Relaxed surfaces of Ba2TiPbO6 (Fm-3m)

Miller indices refer to the conventional cell with roughly a = 8.3 Å. A slab's termination, or an adsorbate's site, needn't be the most stable one. Unless it was free, the lattice is the bulk crystal's, which may come from another functional.

A (211) slab (10 Ba, 30 O, 5 Pb and 5 Ti atoms), relaxed in r2SCAN with the first 16 atoms held:
50
Lattice="5.8466 0 0 0 14.3212 0 0 0 24.16" pbc="T T F"
O 0 10.685 9.22
O 1.53 1.138 9.945
O 4.317 1.138 9.945
O 1.393 8.41 10.024
O 4.453 8.41 10.024
O 2.923 13.184 10.75
Pb 0 2.387 10.828
Ba 0 5.967 10.828
Ti 0 9.547 10.828
Ba 0 13.128 10.828
O 2.923 5.911 10.907
O 1.393 10.685 11.633
O 4.453 10.685 11.633
O 1.53 3.636 11.712
O 4.317 3.636 11.712
O 0 8.41 12.437
O 0.747 3.63 6.267
O 5.104 3.63 6.265
Ba 5.843 1.277 7.417
Pb 0 11.958 7.376
O 2.926 1.239 7.626
Ti 0.001 4.771 7.623
Ba 0.005 8.334 7.642
O 2.917 8.608 7.581
O 1.366 5.91 8.099
O 4.479 5.91 8.099
O 1.476 13.199 8.305
O 4.37 13.199 8.303
Ti 2.923 0.019 8.892
O 0.001 3.605 9.006
Pb 2.925 7.144 9.065
Ba 2.922 3.518 9.217
Ba 2.924 10.775 9.277
Ba 2.924 1.257 12.438
Ba 2.923 8.321 12.381
Pb 2.923 11.951 12.594
O 0.006 1.167 12.653
Ti 2.925 4.754 12.764
O 1.479 5.898 13.353
O 4.373 5.892 13.352
O 1.368 13.183 13.563
O 4.48 13.184 13.556
Ti 0 0.002 14.035
O 2.923 3.535 14.032
Ba 5.846 10.76 14.016
O 2.923 10.485 14.077
Ba 0 3.498 14.239
Pb 0.001 7.137 14.282
O 0.736 1.144 15.395
O 5.093 1.145 15.387

A (211) slab with H added as an adsorbate (10 Ba, 1 H, 30 O, 5 Pb and 5 Ti atoms, net moment 1 μB), relaxed in r2SCAN with the first 18 atoms held:
51
Lattice="5.8466 0 0 0 14.3212 0 0 0 24.16" pbc="T T F"
O 0.747 3.63 6.267
O 5.104 3.63 6.265
Ba 5.843 1.277 7.417
Pb 0 11.958 7.376
O 2.926 1.239 7.626
Ti 0.001 4.771 7.623
Ba 0.005 8.334 7.642
O 2.917 8.608 7.581
O 1.366 5.91 8.099
O 4.479 5.91 8.099
O 1.476 13.199 8.305
O 4.37 13.199 8.303
Ti 2.923 0.019 8.892
O 0.001 3.605 9.006
Pb 2.925 7.144 9.065
Ba 2.922 3.518 9.217
O 0 10.685 9.22
Ba 2.924 10.775 9.277
O 1.575 0.989 10.01
O 4.264 1.027 9.982
O 1.344 8.295 10.098
O 4.495 8.302 10.108
Ba 0.006 13.077 10.742
O 2.905 5.82 10.812
Pb 5.841 2.286 10.85
Ti 0.013 9.538 10.907
Ba 0.001 5.96 10.972
O 2.98 13.052 11.091
O 1.379 10.621 11.619
O 4.51 10.617 11.671
O 4.272 3.61 11.844
O 1.584 3.57 11.888
Ba 2.928 8.293 12.431
Ba 2.899 1.1 12.459
Ti 2.931 4.787 12.541
O 5.694 0.96 12.726
O 0.024 8.43 12.651
Pb 2.942 11.841 12.769
O 1.51 5.876 13.338
O 4.337 5.912 13.31
O 1.339 13.044 13.684
O 4.455 13.001 13.911
O 2.853 10.318 14.15
Ba 0.031 10.686 14.135
Ba 0.014 3.377 14.174
O 2.984 3.528 14.211
Ti 5.827 14.199 14.155
Pb 0.004 7.045 14.362
H 2.94 3.99 15.052
O 0.894 1.123 15.351
O 5.259 1.133 15.512

A (211) slab with H added as an adsorbate (10 Ba, 1 H, 30 O, 5 Pb and 5 Ti atoms, net moment 1 μB), relaxed in r2SCAN with the first 18 atoms held:
51
Lattice="5.8466 0 0 0 14.3212 0 0 0 24.16" pbc="T T F"
O 0.747 3.63 6.267
O 5.104 3.63 6.265
Ba 5.843 1.277 7.417
Pb 0 11.958 7.376
O 2.926 1.239 7.626
Ti 0.001 4.771 7.623
Ba 0.005 8.334 7.642
O 2.917 8.608 7.581
O 1.366 5.91 8.099
O 4.479 5.91 8.099
O 1.476 13.199 8.305
O 4.37 13.199 8.303
Ti 2.923 0.019 8.892
O 0.001 3.605 9.006
Pb 2.925 7.144 9.065
Ba 2.922 3.518 9.217
O 0 10.685 9.22
Ba 2.924 10.775 9.277
O 1.521 1.128 9.953
O 4.37 1.117 9.971
O 1.333 8.349 10.099
O 4.504 8.342 10.075
O 2.94 5.87 10.74
Ba 0.002 13.07 10.742
Pb 0.027 2.34 10.822
Ba 5.811 5.967 10.923
Ti 5.842 9.553 10.875
O 2.937 13.158 10.889
O 1.554 3.588 11.602
O 4.434 10.611 11.625
O 1.326 10.632 11.666
O 4.389 3.511 11.761
Ba 2.965 1.217 12.404
Ba 2.916 8.263 12.377
O 0.225 1.087 12.717
Ti 2.82 4.693 12.727
O 5.811 8.389 12.655
Pb 2.992 11.866 12.752
O 1.407 5.83 13.276
O 4.291 5.826 13.319
O 5.22 12.85 13.6
O 2.796 3.517 14.016
Ti 0.048 0.07 14.208
Ba 5.649 3.489 14.199
O 2.901 10.222 14.22
Ba 0.103 10.51 14.157
Pb 5.783 7.008 14.345
O 1.879 13.995 14.579
O 4.409 1.038 14.959
H 2.471 0.022 15.257
O 5.66 1.256 15.719

A (211) slab with H added as an adsorbate (10 Ba, 1 H, 30 O, 5 Pb and 5 Ti atoms, net moment 1 μB), relaxed in r2SCAN with the first 18 atoms held:
51
Lattice="5.8466 0 0 0 14.3212 0 0 0 24.16" pbc="T T F"
O 0.747 3.63 6.267
O 5.104 3.63 6.265
Ba 5.843 1.277 7.417
Pb 0 11.958 7.376
O 2.926 1.239 7.626
Ti 0.001 4.771 7.623
Ba 0.005 8.334 7.642
O 2.917 8.608 7.581
O 1.366 5.91 8.099
O 4.479 5.91 8.099
O 1.476 13.199 8.305
O 4.37 13.199 8.303
Ti 2.923 0.019 8.892
O 0.001 3.605 9.006
Pb 2.925 7.144 9.065
Ba 2.922 3.518 9.217
O 0 10.685 9.22
Ba 2.924 10.775 9.277
O 1.497 1.097 9.945
O 4.335 1.097 9.98
O 4.532 8.34 10.076
O 1.369 8.38 10.121
O 2.949 5.872 10.722
Ba 0.003 13.067 10.744
Pb 0.007 2.325 10.825
Ba 5.834 5.936 10.935
Ti 5.839 9.525 10.882
O 2.929 13.099 11.004
O 1.516 3.58 11.63
O 4.441 10.617 11.605
O 4.357 3.515 11.741
O 1.309 10.698 11.665
Ba 2.924 8.261 12.401
Ba 2.941 1.151 12.48
O 0.11 1.068 12.654
Ti 2.884 4.679 12.729
O 5.826 8.433 12.652
Pb 2.944 11.851 12.695
O 1.481 5.887 13.244
O 4.351 5.817 13.306
O 4.63 12.943 13.622
O 1.476 13.177 13.747
O 2.769 3.546 14.039
O 2.878 10.363 14.126
Ba 0.057 10.678 14.096
Ti 0.031 14.229 14.061
Ba 5.827 3.388 14.207
Pb 5.832 7.015 14.332
O 4.391 1.164 14.84
O 0.68 0.9 15.525
H 3.949 0.94 15.664

A (211) slab (10 Ba, 30 O, 5 Pb and 5 Ti atoms), relaxed in r2SCAN with the first 18 atoms held:
50
Lattice="5.8466 0 0 0 14.3212 0 0 0 24.16" pbc="T T F"
O 0.747 3.63 6.267
O 5.104 3.63 6.265
Ba 5.843 1.277 7.417
Pb 0 11.958 7.376
O 2.926 1.239 7.626
Ti 0.001 4.771 7.623
Ba 0.005 8.334 7.642
O 2.917 8.608 7.581
O 1.366 5.91 8.099
O 4.479 5.91 8.099
O 1.476 13.199 8.305
O 4.37 13.199 8.303
Ti 2.923 0.019 8.892
O 0.001 3.605 9.006
Pb 2.925 7.144 9.065
Ba 2.922 3.518 9.217
O 0 10.685 9.22
Ba 2.924 10.775 9.277
O 1.512 1.098 9.969
O 4.34 1.095 9.973
O 1.345 8.363 10.104
O 4.505 8.361 10.099
O 2.928 5.875 10.723
Ba 5.845 13.064 10.741
Pb 0.003 2.33 10.821
Ba 5.843 5.933 10.944
Ti 5.845 9.523 10.884
O 2.917 13.1 10.986
O 1.347 10.667 11.642
O 4.488 10.662 11.632
O 4.339 3.54 11.678
O 1.512 3.551 11.664
Ba 2.922 8.26 12.407
Ba 2.928 1.142 12.46
O 0.021 1.067 12.639
Ti 2.918 4.658 12.733
O 5.843 8.433 12.655
Pb 2.921 11.855 12.689
O 1.489 5.836 13.282
O 4.352 5.83 13.291
O 1.378 13.095 13.692
O 4.484 13.094 13.655
O 2.91 3.481 14.016
O 2.933 10.362 14.116
Ba 5.841 10.705 14.087
Ti 0.002 14.246 14.054
Ba 5.839 3.4 14.238
Pb 5.844 7.011 14.336
O 0.711 1.114 15.402
O 5.067 1.112 15.37
